Relaxed structures: Im-3m V(110) on P3121 IrGe4(0001)

11 cells of V(110) on 2 of IrGe4(0001), with [3-3-1] along [11-20]; the film is strained by +1.5% and −4.8% in the plane and +2.8% along its normal. The learned potential PET-MAD placed the film on the substrate, for up to three pairs of terminations. DFT then relaxed up to 6 Å on each side of the interface, with the rest of the substrate held and the rest of the film rigid, and the same atoms of each slab alone.

The interface (Ge40Ir10V66), relaxed in r2SCAN+rVV10:
116
Lattice="6.2061 0 0 0 10.7492 0 0 0 38.4" pbc="T T F"
Ge 6.054 0.137 6.956
Ge 0.244 5.097 7.013
Ge 2.951 5.511 6.956
Ge 3.347 10.471 7.013
Ge 6.108 2.642 7.908
Ge 3.005 8.017 7.908
Ir 2.084 3.762 8.565
Ir 5.187 9.137 8.565
Ge 2.29 1.302 8.821
Ge 5.393 6.676 8.821
Ge 5.999 0.452 9.699
Ge 4.311 3.331 9.65
Ge 2.896 5.826 9.699
Ge 1.208 8.706 9.65
Ge 0.876 3.957 10.648
Ge 3.979 9.331 10.648
Ir 1.962 0.026 11.048
Ir 5.065 5.401 11.048
Ge 4.075 1.413 11.362
Ge 0.972 6.787 11.362
Ge 1.193 2.066 12.32
Ge 2.869 4.969 12.32
Ge 4.296 7.441 12.32
Ge 5.972 10.344 12.32
Ge 5.409 4.197 13.229
Ge 2.306 9.572 13.229
Ir 5.223 1.703 13.616
Ir 2.12 7.078 13.616
Ge 6.106 8.194 13.92
Ge 2.977 2.752 14.043
Ge 3.8 0.017 14.929
Ge 0.753 5.348 14.911
Ge 3.496 5.374 15.039
Ge 0.35 0.134 15.093
Ge 3.038 7.966 15.739
Ge 6.057 2.759 15.84
Ir 5.221 9 16.051
Ir 2.13 3.65 16.219
Ge 5.355 6.489 16.427
Ge 2.232 1.164 16.577
Ge 1.279 9.028 17.036
Ge 4.297 3.633 17.476
Ge 1.365 4.485 18.518
Ge 4.482 9.241 18.479
Ge 3.07 6.669 18.631
Ir 2.364 10.519 18.68
Ir 5.302 5.569 18.75
Ge 0.52 7.592 18.795
Ge 0.092 0.646 18.916
Ge 3.943 1.672 18.994
V 4.839 7.399 20.621
V 2.594 8.403 20.581
V 0.255 9.393 20.659
V 3.261 5.301 20.774
V 1.042 6.25 20.764
V 4.215 10.385 20.777
V 1.886 0.689 20.904
V 1.462 3.348 20.892
V 5.494 4.322 20.885
V 5.787 1.595 21.125
V 3.569 2.613 21.26
V 2.887 6.942 22.833
V 0.609 7.891 22.824
V 5.158 5.981 22.893
V 4.529 8.847 22.851
V 2.259 9.79 22.888
V 6.175 0.005 22.976
V 1.175 4.997 22.963
V 3.898 0.994 23.093
V 1.661 2.01 23.107
V 5.658 3.038 23.104
V 3.42 4.069 23.123
V 3.15 5.49 25.106
V 0.882 6.474 25.086
V 4.829 7.425 25.07
V 2.56 8.374 25.066
V 0.299 9.329 25.079
V 4.223 10.298 25.138
V 1.96 0.521 25.162
V 5.929 1.515 25.179
V 3.671 2.513 25.215
V 1.429 3.527 25.167
V 5.412 4.52 25.162
V 0.017 0.079 27.322
V 3.966 1.056 27.322
V 1.71 2.034 27.322
V 5.659 3.011 27.322
V 3.402 3.988 27.322
V 1.146 4.965 27.322
V 5.095 5.942 27.322
V 2.838 6.919 27.322
V 0.581 7.897 27.322
V 4.531 8.874 27.322
V 2.274 9.851 27.322
V 1.994 0.564 29.496
V 5.943 1.541 29.496
V 3.687 2.518 29.496
V 1.43 3.496 29.496
V 5.379 4.473 29.496
V 3.122 5.45 29.496
V 0.865 6.427 29.496
V 4.815 7.404 29.496
V 2.558 8.382 29.496
V 0.301 9.359 29.496
V 4.251 10.336 29.496
V 0.019 0.073 31.522
V 3.969 1.05 31.522
V 1.712 2.028 31.522
V 5.661 3.005 31.522
V 3.405 3.982 31.522
V 1.148 4.959 31.522
V 5.097 5.936 31.522
V 2.84 6.914 31.522
V 0.584 7.891 31.522
V 4.533 8.868 31.522
V 2.276 9.845 31.522

The strained slab of Im-3m V(110) alone (V66), relaxed in r2SCAN+rVV10:
66
Lattice="6.2061 0 0 0 10.7492 0 0 0 24" pbc="T T F"
V 2.018 0.589 6.655
V 5.969 1.566 6.655
V 3.712 2.544 6.655
V 1.454 3.521 6.655
V 5.406 4.498 6.655
V 3.149 5.476 6.656
V 0.891 6.453 6.655
V 4.842 7.43 6.655
V 2.584 8.407 6.655
V 0.327 9.384 6.655
V 4.277 10.362 6.655
V 0.045 0.101 8.712
V 3.994 1.079 8.712
V 1.737 2.056 8.712
V 5.686 3.033 8.712
V 3.43 4.01 8.711
V 1.173 4.987 8.712
V 5.123 5.965 8.712
V 2.866 6.942 8.712
V 0.609 7.919 8.712
V 4.559 8.896 8.712
V 2.301 9.873 8.712
V 2.019 0.59 10.867
V 5.968 1.568 10.867
V 3.712 2.545 10.867
V 1.455 3.522 10.867
V 5.405 4.499 10.867
V 3.148 5.476 10.867
V 0.891 6.453 10.867
V 4.84 7.431 10.867
V 2.583 8.408 10.867
V 0.326 9.385 10.867
V 4.276 10.363 10.867
V 0.045 0.101 13.072
V 3.994 1.079 13.072
V 1.737 2.056 13.072
V 5.686 3.033 13.072
V 3.43 4.01 13.072
V 1.173 4.987 13.072
V 5.122 5.965 13.072
V 2.865 6.942 13.072
V 0.609 7.919 13.072
V 4.558 8.896 13.072
V 2.301 9.873 13.072
V 2.021 0.586 15.247
V 5.971 1.564 15.247
V 3.714 2.541 15.247
V 1.457 3.518 15.247
V 5.406 4.495 15.247
V 3.15 5.472 15.247
V 0.893 6.45 15.247
V 4.842 7.427 15.247
V 2.586 8.404 15.247
V 0.329 9.381 15.247
V 4.278 10.358 15.247
V 0.047 0.096 17.273
V 3.996 1.073 17.273
V 1.739 2.05 17.273
V 5.689 3.027 17.273
V 3.432 4.004 17.273
V 1.175 4.982 17.273
V 5.125 5.959 17.273
V 2.868 6.936 17.273
V 0.611 7.913 17.273
V 4.56 8.89 17.273
V 2.303 9.868 17.273

The interface (Ge40Ir10V66), relaxed in r2SCAN+rVV10:
116
Lattice="6.2061 0 0 0 10.7492 0 0 0 38.4" pbc="T T F"
Ge 0.053 0.194 6.923
Ge 3.156 5.569 6.923
Ge 6.143 2.762 7.631
Ge 3.04 8.137 7.631
Ir 2.139 3.742 8.275
Ir 5.242 9.116 8.275
Ge 2.071 1.224 8.436
Ge 5.174 6.599 8.436
Ge 4.305 3.334 9.383
Ge 1.202 8.709 9.383
Ge 5.918 0.524 9.454
Ge 2.816 5.899 9.454
Ge 0.871 3.933 10.321
Ge 3.974 9.308 10.321
Ir 1.958 0.016 10.756
Ir 5.061 5.39 10.756
Ge 4.027 1.428 11.088
Ge 0.923 6.803 11.088
Ge 1.18 2.057 12.037
Ge 2.849 4.946 12.01
Ge 4.283 7.432 12.037
Ge 5.952 10.321 12.01
Ge 5.409 4.197 12.939
Ge 2.306 9.572 12.939
Ir 5.223 1.703 13.326
Ir 2.12 7.078 13.326
Ge 2.97 2.788 13.713
Ge 6.073 8.163 13.713
Ge 0.531 10.729 14.493
Ge 0.715 5.382 14.62
Ge 3.561 5.404 14.617
Ge 3.87 10.703 14.613
Ge 6.092 2.609 15.471
Ge 3.011 7.959 15.618
Ir 2.085 3.671 15.897
Ir 5.292 9.066 15.958
Ge 2.441 1.194 16.284
Ge 5.488 6.59 16.335
Ge 6.17 0.412 16.909
Ge 4.357 3.497 16.986
Ge 2.9 5.723 17.256
Ge 1.246 8.793 17.366
Ge 0.981 3.776 18.417
Ir 5.192 5.323 18.514
Ge 4.215 9.784 18.484
Ir 2.02 0.183 18.583
Ge 3.405 2.278 18.817
Ge 1.136 6.684 18.806
Ge 5.973 1.407 19.025
Ge 4.095 7.415 19.15
V 1.596 2.02 20.7
V 5.436 3.076 20.737
V 3.127 4.021 20.7
V 3.903 0.839 20.764
V 0.855 4.95 20.786
V 2.137 9.669 20.823
V 0.271 7.862 20.933
V 6.195 10.644 20.926
V 4.778 5.913 21.004
V 2.462 6.844 21.055
V 4.355 8.848 21.077
V 1.854 0.543 22.931
V 5.805 1.511 22.917
V 3.504 2.466 22.875
V 1.221 3.427 22.921
V 5.142 4.387 22.96
V 2.844 5.339 23.026
V 0.596 6.359 23.049
V 4.089 10.315 23.031
V 4.574 7.345 23.117
V 2.342 8.334 23.067
V 0.133 9.331 23.066
V 3.782 1.026 25.113
V 1.524 1.998 25.122
V 5.46 2.946 25.108
V 3.177 3.908 25.128
V 2.095 9.821 25.144
V 6.06 0.067 25.154
V 0.92 4.877 25.158
V 4.861 5.872 25.166
V 2.607 6.835 25.205
V 0.381 7.851 25.186
V 4.337 8.832 25.201
V 1.791 0.516 27.348
V 5.74 1.494 27.348
V 3.484 2.471 27.348
V 1.227 3.448 27.348
V 5.176 4.425 27.348
V 2.92 5.402 27.348
V 0.663 6.38 27.348
V 4.612 7.357 27.348
V 2.355 8.334 27.348
V 0.099 9.311 27.348
V 4.048 10.288 27.348
V 6.025 0.024 29.522
V 3.768 1.001 29.522
V 1.511 1.978 29.522
V 5.46 2.956 29.522
V 3.204 3.933 29.522
V 0.947 4.91 29.522
V 4.896 5.887 29.522
V 2.639 6.864 29.522
V 0.383 7.842 29.522
V 4.332 8.819 29.522
V 2.075 9.796 29.522
V 1.793 0.51 31.548
V 5.743 1.488 31.548
V 3.486 2.465 31.548
V 1.229 3.442 31.548
V 5.178 4.419 31.548
V 2.922 5.396 31.548
V 0.665 6.374 31.548
V 4.614 7.351 31.548
V 2.357 8.328 31.548
V 0.101 9.305 31.548
V 4.05 10.283 31.548

The interface (Ge40Ir10V66), relaxed in r2SCAN+rVV10:
116
Lattice="6.2061 0 0 0 10.7492 0 0 0 38.4" pbc="T T F"
Ge 5.543 4.074 7.066
Ge 2.44 9.449 7.066
Ir 5.201 1.736 7.64
Ir 2.098 7.111 7.64
Ge 3.108 2.879 7.906
Ge 0.005 8.254 7.906
Ge 0.572 0.032 8.366
Ge 3.675 5.406 8.366
Ge 0.758 5.355 8.727
Ge 3.861 10.729 8.727
Ge 6.069 2.627 9.669
Ge 2.966 8.002 9.669
Ir 2.129 3.672 10.038
Ir 5.232 9.046 10.038
Ge 2.249 1.132 10.327
Ge 5.352 6.507 10.327
Ge 5.992 0.408 11.207
Ge 2.889 5.783 11.207
Ge 4.279 3.324 11.31
Ge 1.176 8.699 11.31
Ge 0.93 3.966 12.203
Ge 4.033 9.341 12.203
Ir 1.966 0 12.59
Ir 5.069 5.375 12.59
Ge 4.033 1.408 12.977
Ge 0.93 6.783 12.977
Ge 1.193 2.066 13.886
Ge 2.869 4.969 13.886
Ge 4.296 7.441 13.886
Ge 5.972 10.344 13.886
Ge 5.351 4.213 14.826
Ge 2.313 9.633 14.835
Ir 5.236 1.711 15.168
Ir 2.148 7.122 15.162
Ge 2.964 2.805 15.556
Ge 6.023 8.088 15.672
Ge 0.869 5.328 16.282
Ge 0.428 10.672 16.414
Ge 3.815 0.1 16.609
Ge 3.653 5.475 16.572
Ge 2.99 8.264 17.218
Ge 0.062 2.552 17.293
Ir 2.236 3.686 17.777
Ir 5.219 9.063 17.936
Ge 2.766 1.367 18.555
Ge 4.626 6.607 18.617
Ge 4.581 3.584 18.692
Ge 6.198 0.492 18.841
Ge 0.789 5.515 18.753
Ge 1.168 8.255 18.815
V 2.825 5.787 20.519
V 1.047 3.777 20.595
V 3.998 10.705 20.572
V 5.459 1.94 20.723
V 3.206 2.907 20.668
V 5.098 4.939 20.707
V 4.542 7.865 20.747
V 0.059 9.659 20.732
V 1.653 0.835 20.76
V 0.59 6.819 20.861
V 2.405 8.783 20.949
V 5.889 0.465 22.85
V 3.608 1.441 22.839
V 1.337 2.413 22.819
V 5.269 3.38 22.829
V 3.035 4.375 22.783
V 0.793 5.327 22.837
V 4.781 6.309 22.854
V 2.566 7.271 22.89
V 0.309 8.274 22.912
V 4.284 9.288 22.89
V 1.999 10.235 22.906
V 3.935 0.002 25.041
V 1.667 0.96 25.002
V 5.597 1.939 25.001
V 3.325 2.917 24.996
V 1.072 3.881 24.984
V 5.037 4.843 25.008
V 2.787 5.816 24.979
V 0.545 6.812 25.043
V 4.495 7.768 25.014
V 6.181 9.743 25.026
V 2.258 8.78 25.06
V 5.896 0.46 27.202
V 3.639 1.437 27.202
V 1.382 2.414 27.202
V 5.332 3.391 27.202
V 3.075 4.369 27.202
V 0.818 5.346 27.202
V 4.767 6.323 27.202
V 2.511 7.3 27.202
V 0.254 8.277 27.202
V 4.203 9.255 27.202
V 1.946 10.232 27.202
V 1.666 0.945 29.377
V 5.616 1.922 29.377
V 3.359 2.899 29.377
V 1.102 3.876 29.377
V 5.052 4.854 29.377
V 2.795 5.831 29.377
V 0.538 6.808 29.377
V 4.487 7.785 29.377
V 2.231 8.762 29.377
V 6.18 9.74 29.377
V 3.923 10.717 29.377
V 5.898 0.454 31.402
V 3.641 1.431 31.402
V 1.384 2.409 31.402
V 5.334 3.386 31.402
V 3.077 4.363 31.402
V 0.82 5.34 31.402
V 4.77 6.317 31.402
V 2.513 7.295 31.402
V 0.256 8.272 31.402
V 4.205 9.249 31.402
V 1.949 10.226 31.402
